Relaxed structures from a DFT study of one Mn atom on free-standing pristine monolayer 1T-PtSe2

They can include metastable forms and reference structures, such as a clean host or a free molecule. Learned potentials proposed many of the starting structures, and made any amorphous part.

A slab (MnPt16Se32, net moment 3 μB), relaxed in r2SCAN+rVV10:
49
Lattice="14.737 0 0 -7.3685 12.7626 0 0 0 17" pbc="T T F"
Se 11.648 2.847 6.635
Se 8.244 2.68 6.837
Se 10.09 5.879 6.836
Se 4.515 2.644 6.934
Se -0.932 5.839 6.871
Se 2.725 5.836 6.902
Se 6.391 5.882 6.873
Se 0.913 9.045 6.883
Se -2.768 9.055 6.905
Se 4.597 9.08 6.902
Se 8.257 9.125 6.934
Se -0.937 12.227 6.905
Se 2.767 12.246 6.872
Se 0.954 2.58 6.979
Se -4.599 12.227 7.039
Se 6.532 12.241 6.98
Pt 13.648 1.692 7.95
Pt 6.426 1.608 8.199
Pt 10.064 1.646 8.161
Pt 0.918 4.767 8.226
Pt 4.574 4.796 8.225
Pt 8.242 4.813 8.164
Pt 11.895 4.819 8.16
Pt -0.923 7.968 8.211
Pt 2.751 7.983 8.207
Pt 6.423 7.998 8.225
Pt 10.11 7.989 8.199
Pt 0.927 11.173 8.211
Pt 4.62 11.179 8.226
Pt -2.736 11.151 8.282
Pt 2.798 1.566 8.384
Pt -6.405 11.151 8.384
Se 8.268 0.545 9.532
Se 11.908 0.572 9.513
Se 6.432 3.736 9.521
Se -0.989 3.76 9.512
Se 10.073 3.756 9.484
Se -2.785 6.925 9.531
Se 0.916 6.911 9.533
Se 4.588 6.923 9.545
Se 8.27 6.92 9.521
Se 2.762 10.109 9.534
Se 4.71 0.505 9.641
Se 2.749 3.749 9.606
Se -4.53 10.027 9.641
Se -0.881 10.08 9.558
Se 6.417 10.102 9.606
Se 1.495 0.2 10.087
Mn -0.571 1.395 10.365

A slab (MnPt16Se32, net moment 1 μB), relaxed in r2SCAN+rVV10:
49
Lattice="14.737 0 0 -7.3685 12.7626 0 0 0 17" pbc="T T F"
Se 8.111 8.713 6.954
Pt -6.244 11.048 7.05
Se 6.417 12.249 7.037
Se -4.415 12.548 6.958
Se 12.009 2.619 7.113
Se 8.297 2.654 7.14
Se -0.929 5.865 7.138
Se 10.092 5.856 7.111
Se 0.904 9.039 7.138
Se -2.816 9.071 7.118
Se 2.816 12.221 7.113
Se -0.947 12.263 7.111
Se 0.946 2.687 7.188
Se 4.608 2.704 7.187
Se 6.409 5.824 7.186
Se 2.75 5.857 7.211
Se 4.594 9.005 7.187
Pt 11.961 4.781 8.43
Pt 10.08 7.99 8.447
Pt -2.8 11.205 8.449
Pt 0.919 11.181 8.43
Pt -0.883 1.571 8.472
Pt 6.455 1.607 8.478
Pt 10.156 1.582 8.45
Pt 2.791 1.683 8.546
Pt 0.892 4.811 8.515
Pt 8.283 4.774 8.477
Pt 6.385 7.907 8.544
Pt -0.963 8.001 8.453
Pt 2.727 7.989 8.514
Pt 4.646 11.147 8.471
Pt 4.58 4.8 8.551
Mn 8.276 11.177 9.597
Se 4.619 0.547 9.819
Se 8.308 0.529 9.77
Se 12.004 0.514 9.78
Se -0.966 3.728 9.792
Se 6.455 3.718 9.832
Se 10.144 3.709 9.77
Se -2.811 6.914 9.752
Se 0.862 6.948 9.819
Se 8.283 6.893 9.817
Se -0.945 10.145 9.753
Se 2.737 10.141 9.791
Se 2.725 3.775 9.893
Se 4.541 6.92 9.893
Se 0.946 0.85 10.046
Se 6.186 9.924 10.043
Se -4.344 9.953 9.997

A slab (MnPt16Se32, net moment 3 μB), relaxed in r2SCAN+rVV10:
49
Lattice="14.737 0 0 -7.3685 12.7626 0 0 0 17" pbc="T T F"
Se 4.723 2.724 6.19
Se 11.855 2.716 6.185
Se 10.117 5.84 6.243
Se 8.282 8.917 6.178
Se 0.923 2.661 6.268
Se 8.285 2.651 6.271
Se 6.445 5.845 6.258
Se -0.921 5.854 6.264
Se 2.764 5.854 6.273
Se -2.763 9.048 6.266
Se 0.923 9.047 6.275
Se 4.605 9.05 6.278
Se -4.608 12.24 6.272
Se -0.922 12.234 6.284
Se 2.767 12.233 6.287
Se 6.453 12.239 6.274
Pt 2.792 1.619 7.56
Pt 6.447 1.599 7.606
Pt 10.128 1.599 7.604
Pt 13.784 1.624 7.554
Pt 0.918 4.79 7.595
Pt 4.608 4.788 7.593
Pt 8.284 4.782 7.583
Pt 11.963 4.789 7.575
Pt -0.923 7.98 7.594
Pt 2.763 7.981 7.602
Pt 6.448 7.971 7.588
Pt 10.127 7.968 7.572
Pt 8.292 11.126 7.55
Pt -2.769 11.168 7.602
Pt 0.921 11.169 7.609
Pt 4.613 11.172 7.609
Mn 0.911 0.521 8.635
Se 4.571 0.542 8.925
Se 8.287 0.53 8.944
Se 12.004 0.548 8.924
Se -0.934 3.713 8.901
Se 2.758 3.703 8.915
Se 6.445 3.726 8.928
Se 10.129 3.731 8.916
Se -2.767 6.913 8.913
Se 0.917 6.913 8.923
Se 4.603 6.914 8.929
Se 8.291 6.907 8.905
Se -4.627 10.096 8.901
Se -0.928 10.104 8.928
Se 2.769 10.107 8.933
Se 6.473 10.109 8.913
Se 0.908 0.526 10.822

A slab (MnPt16Se32, net moment 1 μB), relaxed in r2SCAN+rVV10:
49
Lattice="14.737 0 0 -7.3685 12.7626 0 0 0 17" pbc="T T F"
Se 0.659 2.841 6.956
Se 4.866 2.812 7.002
Se -4.58 11.916 6.955
Se -0.985 5.845 7.107
Se -2.801 8.99 7.107
Se 8.265 2.62 7.247
Se 11.947 2.624 7.208
Se 10.072 5.817 7.181
Se 2.757 5.872 7.182
Se 6.399 5.851 7.247
Se 0.929 9.047 7.167
Se 8.245 9.038 7.208
Se 4.617 9.056 7.229
Se -0.907 12.217 7.182
Se 2.781 12.236 7.229
Se 6.478 12.251 7.22
Mn 2.749 1.588 7.406
Pt -0.946 7.964 8.449
Pt -0.881 1.618 8.528
Pt 8.248 4.764 8.546
Pt 11.938 4.776 8.485
Pt 0.859 4.857 8.455
Pt 2.757 7.991 8.522
Pt 10.103 7.954 8.485
Pt -2.735 11.081 8.455
Pt -6.41 11.194 8.528
Pt 0.928 11.158 8.522
Pt 4.629 11.183 8.549
Pt 6.41 1.56 8.552
Pt 10.13 1.584 8.569
Pt 4.554 4.775 8.552
Pt 6.435 7.984 8.569
Se -0.933 3.76 9.813
Se -2.776 6.908 9.789
Se 0.884 6.941 9.814
Se -4.581 10.079 9.812
Se -0.918 10.061 9.813
Se 8.264 0.502 9.888
Se 12.026 0.544 9.887
Se 6.395 3.694 9.882
Se 10.114 3.726 9.862
Se 4.565 6.909 9.889
Se 8.282 6.899 9.862
Se 2.771 10.11 9.86
Se 6.482 10.146 9.886
Se 4.797 0.216 10.044
Se 0.89 0.515 9.964
Pt 2.967 1.716 9.953
Se 2.584 4.05 10.045

A slab (MnPt16Se32, net moment 3 μB), relaxed in r2SCAN+rVV10:
49
Lattice="14.737 0 0 -7.3685 12.7626 0 0 0 17" pbc="T T F"
Se 8.178 2.723 6.45
Se 4.708 2.721 6.451
Se 6.445 5.728 6.451
Se 2.757 5.854 6.54
Se 10.134 5.854 6.539
Se -0.924 12.226 6.54
Se 0.86 2.63 6.595
Se 12.031 2.63 6.594
Se -0.923 5.853 6.554
Se -2.763 9.04 6.553
Se 0.918 9.039 6.554
Se 4.599 9.106 6.595
Se 8.291 9.106 6.595
Se -4.661 12.196 6.594
Se 2.816 12.195 6.594
Se 6.444 12.232 6.694
Pt 2.796 1.616 7.805
Pt 6.445 1.604 7.845
Pt 10.095 1.616 7.802
Pt 4.61 4.783 7.846
Pt 8.28 4.783 7.845
Pt 6.446 7.937 7.805
Pt -2.765 4.787 7.878
Pt 0.918 4.787 7.878
Pt -4.607 7.978 7.878
Pt -0.923 7.977 7.88
Pt 2.761 7.978 7.88
Pt -2.765 11.167 7.879
Pt 0.919 11.167 7.878
Pt -0.924 1.6 8.01
Pt -6.446 11.166 8.009
Pt 4.599 11.166 8.01
Se 4.606 0.558 9.163
Se 8.285 0.559 9.161
Se 2.784 3.713 9.163
Se 6.446 3.723 9.178
Se 10.106 3.713 9.161
Se -0.924 3.767 9.247
Se -2.772 6.91 9.2
Se 0.925 6.909 9.201
Se 4.625 6.899 9.163
Se 8.267 6.898 9.163
Se -4.571 10.083 9.247
Se -0.923 10.111 9.201
Se 2.723 10.084 9.248
Se 0.966 0.559 9.393
Se 11.927 0.559 9.397
Se 6.445 10.052 9.394
Mn 6.447 12.232 10.55

A slab (MnPt16Se32, net moment 1 μB), relaxed in r2SCAN+rVV10:
49
Lattice="14.737 0 0 -7.3685 12.7626 0 0 0 17" pbc="T T F"
Se 7.647 8.978 6.148
Se 4.595 2.69 8.039
Se 8.293 2.686 8.017
Se 12.011 2.654 8.041
Se 10.17 5.85 8.032
Se -0.894 5.872 8.03
Se 2.785 5.9 8.031
Se -2.774 9.051 8.004
Se 0.935 9.065 8.038
Se -0.948 12.249 8.032
Se -4.672 12.287 8.026
Se 2.771 12.251 8.028
Se 6.442 12.297 7.998
Se 0.933 2.701 8.063
Se 6.492 5.955 8.051
Se 4.674 9.079 8.06
Pt 8.442 9.36 8.217
Pt 6.445 1.62 9.35
Pt 10.137 1.618 9.35
Pt 4.64 4.838 9.341
Pt -2.811 11.192 9.327
Pt -0.902 1.629 9.394
Pt 2.765 1.646 9.393
Pt -2.732 4.783 9.353
Pt 0.95 4.835 9.367
Pt 8.309 4.811 9.354
Pt -4.551 7.918 9.362
Pt -0.914 8.002 9.352
Pt 2.793 8.025 9.359
Pt 6.497 8.059 9.435
Pt 0.913 11.195 9.352
Pt 4.621 11.218 9.362
Mn -6.553 11.454 9.446
Se -4.726 10.114 10.571
Se 4.605 0.546 10.678
Se 8.288 0.562 10.672
Se 11.971 0.575 10.701
Se 10.15 3.736 10.68
Se -0.891 3.773 10.712
Se 2.795 3.796 10.704
Se 6.463 3.755 10.667
Se -2.714 6.899 10.693
Se 0.93 6.948 10.705
Se 8.333 6.926 10.694
Se 4.633 6.954 10.683
Se -0.96 10.137 10.658
Se 2.781 10.153 10.673
Se 6.451 10.197 10.747
Se 0.94 0.691 10.852

A slab (MnPt16Se32, net moment 3 μB), relaxed in r2SCAN+rVV10:
49
Lattice="14.737 0 0 -7.3685 12.7626 0 0 0 17" pbc="T T F"
Se 8.196 2.746 6.8
Se 11.871 2.759 6.803
Se 4.525 2.667 6.929
Se 6.407 5.85 6.92
Se 10.094 5.869 6.875
Se -2.753 9.039 6.949
Se 0.928 9.026 6.947
Se -0.923 12.215 6.91
Se 2.814 12.19 6.929
Se -0.904 5.834 6.952
Se 2.728 5.832 6.976
Se 4.605 9.086 7.015
Se 8.252 9.118 7.022
Se -4.619 12.204 7.082
Se 0.857 2.545 7.156
Se 6.497 12.253 7.159
Pt 10.087 1.645 8.125
Pt 6.437 1.61 8.187
Pt 8.257 4.808 8.216
Pt 11.942 4.808 8.223
Pt 0.931 11.17 8.246
Pt 0.901 4.758 8.329
Pt 4.583 4.785 8.275
Pt -4.605 7.977 8.26
Pt -0.913 7.964 8.274
Pt 2.751 7.969 8.296
Pt 6.432 7.972 8.298
Pt -2.722 11.149 8.306
Pt 2.812 1.571 8.405
Pt 13.645 1.651 8.355
Pt 4.585 11.165 8.383
Pt -6.368 11.138 8.491
Se 8.289 0.582 9.494
Se 10.086 3.732 9.501
Se 4.74 0.525 9.623
Se 6.443 3.712 9.553
Se -1.008 3.761 9.638
Se -2.776 6.907 9.579
Se 0.913 6.902 9.615
Se 4.602 6.899 9.614
Se 8.292 6.903 9.587
Se -0.879 10.094 9.598
Se 2.721 10.093 9.628
Se 2.775 3.732 9.659
Se -4.503 10.016 9.68
Se 11.762 0.542 9.755
Se 6.422 10.138 9.855
Se 1.647 0.228 10.2
Mn 6.687 12.656 10.19

A slab (MnPt16Se32, net moment 1 μB), relaxed in r2SCAN+rVV10:
49
Lattice="14.737 0 0 -7.3685 12.7626 0 0 0 17" pbc="T T F"
Se 8.322 2.676 6.635
Se 11.892 2.756 6.582
Se 6.477 5.872 6.635
Se 10.153 5.864 6.638
Se 8.331 8.924 6.582
Se 4.555 2.631 6.715
Se 2.76 5.849 6.7
Se -0.885 5.851 6.713
Se 0.932 9.049 6.689
Se -2.745 9.074 6.712
Se 4.618 9.058 6.666
Se -0.925 12.231 6.7
Se 2.783 12.236 6.666
Se 6.473 12.248 6.697
Se 0.974 2.602 6.881
Se -4.63 12.308 6.881
Pt 6.477 1.607 7.992
Pt 10.135 1.628 7.964
Pt 13.755 1.637 7.997
Pt -2.75 4.806 8.001
Pt 4.629 4.809 7.992
Pt 8.306 4.797 7.961
Pt -4.583 7.981 8
Pt -0.899 7.991 8.028
Pt 2.779 7.986 8.007
Pt 6.476 7.966 7.964
Pt 8.294 11.097 7.996
Pt 0.936 11.179 8.007
Pt 4.604 11.168 8.008
Pt 0.944 4.794 8.076
Pt -2.746 11.186 8.075
Pt 2.841 1.643 8.26
Se 8.318 0.556 9.315
Se 6.476 3.741 9.305
Se 10.135 3.741 9.302
Se -2.746 6.925 9.349
Se 4.639 6.928 9.315
Se 8.305 6.909 9.301
Se 2.773 10.111 9.333
Se 4.744 0.539 9.428
Se 11.951 0.52 9.389
Se -0.934 3.715 9.359
Se 2.838 3.843 9.428
Se 0.945 6.942 9.357
Se -4.62 10.099 9.358
Se -0.886 10.113 9.357
Se 6.425 10.093 9.389
Mn 7.182 12.656 9.596
Se 1.657 0.967 10.418
